Relaxed surfaces of NpPt3 (P63/mmc)

Miller indices refer to the conventional cell with roughly a = 5.7 Å, c = 4.9 Å. A slab's termination, or an adsorbate's site, needn't be the most stable one. Unless it was free, the lattice is the bulk crystal's, which may come from another functional.

A (0001) slab (6 Np and 18 Pt atoms, net moment 17.6 μB), relaxed in PBEsol:
24
Lattice="5.7234 0 0 -2.8617 4.9566 0 0 0 27.4172" pbc="T T F"
Np 2.862 1.652 7.605
Pt 0 1.685 7.743
Pt -1.402 4.114 7.743
Pt 1.402 4.114 7.743
Pt 1.414 0.816 10.088
Pt 4.31 0.816 10.088
Np 0 3.304 10.104
Pt 2.862 3.324 10.088
Pt 0 1.617 12.513
Np 2.862 1.652 12.475
Pt -1.462 4.148 12.513
Pt 1.462 4.148 12.513
Pt 1.4 0.808 14.904
Pt 4.323 0.808 14.904
Np 0 3.304 14.943
Pt 2.862 3.34 14.904
Pt 0 1.632 17.329
Np 2.862 1.652 17.314
Pt -1.448 4.14 17.329
Pt 1.448 4.14 17.329
Pt 1.46 0.843 19.674
Pt 4.264 0.843 19.674
Pt 2.862 3.271 19.674
Np 0 3.304 19.813

A (10-10) slab (6 Np and 18 Pt atoms, net moment 17.8 μB), relaxed in PBEsol:
24
Lattice="4.8469 0 0 0 5.7234 0 0 0 28.5534" pbc="T T F"
Pt 3.635 1.407 7.79
Pt 3.635 4.316 7.79
Pt 1.212 0 8.436
Np 1.212 2.862 8.39
Np 3.635 0 10.152
Pt 3.635 2.862 10.234
Pt 1.212 1.473 10.985
Pt 1.212 4.25 10.985
Pt 3.635 1.456 12.613
Pt 3.635 4.268 12.613
Np 1.212 0 13.442
Pt 1.212 2.862 13.421
Pt 3.635 0 15.133
Np 3.635 2.862 15.112
Pt 1.212 1.406 15.94
Pt 1.212 4.317 15.94
Pt 3.635 1.388 17.568
Pt 3.635 4.335 17.568
Pt 1.212 0 18.319
Np 1.212 2.862 18.401
Pt 3.635 2.862 20.117
Np 3.635 0 20.164
Pt 1.212 1.455 20.764
Pt 1.212 4.269 20.764

A (10-13) slab (14 Np and 42 Pt atoms, net moment 40.3 μB), relaxed in PBEsol:
56
Lattice="5.7234 0 0 2.8617 15.6399 0 0 0 25.8187" pbc="T T F"
Np 5.723 14.359 7.778
Pt 2.862 14.319 7.958
Pt 1.384 5.065 8.429
Pt 4.34 5.065 8.429
Pt 4.263 12.061 8.557
Pt 7.184 12.061 8.557
Pt 5.723 2.749 8.941
Np 2.862 2.836 8.887
Np 2.862 9.698 9.118
Pt 5.723 9.751 9.3
Pt 1.426 0.479 9.521
Pt 4.297 0.479 9.521
Pt 1.444 7.455 9.888
Pt 4.279 7.455 9.887
Pt 5.723 13.629 10.504
Np 2.862 13.695 10.586
Np 5.723 5.064 10.817
Pt 2.862 5.156 10.784
Pt 4.305 11.286 11.278
Pt 7.142 11.286 11.278
Pt 1.431 2.675 11.474
Pt 4.292 2.675 11.474
Pt 2.862 8.894 11.981
Np 5.723 8.922 12.006
Np 2.862 0.34 12.198
Pt 5.723 0.404 12.234
Pt 1.473 6.588 12.776
Pt 4.25 6.588 12.776
Pt 4.335 13.558 13.043
Pt 7.112 13.558 13.042
Pt 5.723 4.102 13.585
Np 2.862 4.166 13.621
Np 2.862 11.224 13.813
Pt 5.723 11.252 13.838
Pt 1.431 1.831 14.345
Pt 4.292 1.831 14.345
Pt 4.28 8.86 14.54
Pt 7.167 8.86 14.54
Pt 5.724 14.99 15.035
Np 2.862 15.082 15.002
Np 5.723 6.451 15.232
Pt 2.862 6.517 15.315
Pt 4.306 12.691 15.931
Pt 7.141 12.691 15.931
Pt 1.427 4.027 16.298
Pt 4.297 4.027 16.298
Pt 2.862 10.395 16.518
Np 5.724 10.448 16.701
Np 2.862 1.67 16.932
Pt 5.724 1.758 16.878
Pt 4.322 8.085 17.262
Pt 7.125 8.085 17.262
Pt 4.245 15.081 17.389
Pt 7.202 15.081 17.389
Pt 5.723 5.827 17.861
Np 2.862 5.787 18.041

A (10-12) slab (10 Np and 30 Pt atoms, net moment 28.3 μB), relaxed in PBEsol:
40
Lattice="5.7234 0 0 0 11.0347 0 0 0 25.4757" pbc="T T F"
Pt 1.478 0.875 7.927
Pt 4.246 0.875 7.927
Np 0 5.565 8.083
Pt 2.862 5.558 8.293
Np 0 9.777 8.678
Pt 2.862 9.696 8.754
Pt 1.405 3.397 9.082
Pt 4.318 3.397 9.082
Pt 1.428 7.532 9.612
Pt 4.296 7.532 9.612
Np 2.862 1.209 10.308
Pt 0 1.276 10.287
Pt 0 5.202 10.893
Np 2.862 5.26 10.958
Pt 1.432 9.984 11.273
Pt 4.291 9.984 11.273
Pt 1.393 3.019 12.043
Pt 4.331 3.019 12.043
Np 0 7.766 12.272
Pt 2.862 7.821 12.295
Pt 2.862 0.695 13.181
Np 0 0.75 13.203
Pt 1.393 5.497 13.433
Pt 4.331 5.497 13.433
Pt 1.432 9.566 14.203
Pt 4.291 9.566 14.203
Np 2.862 3.256 14.518
Pt 0 3.314 14.582
Pt 0 7.239 15.188
Np 2.862 7.306 15.168
Pt 1.428 0.984 15.864
Pt 4.296 0.984 15.864
Pt 1.405 5.119 16.394
Pt 4.318 5.119 16.394
Pt 2.862 9.855 16.722
Np 0 9.773 16.798
Pt 2.862 2.958 17.183
Np 0 2.951 17.392
Pt 1.478 7.641 17.549
Pt 4.246 7.641 17.549
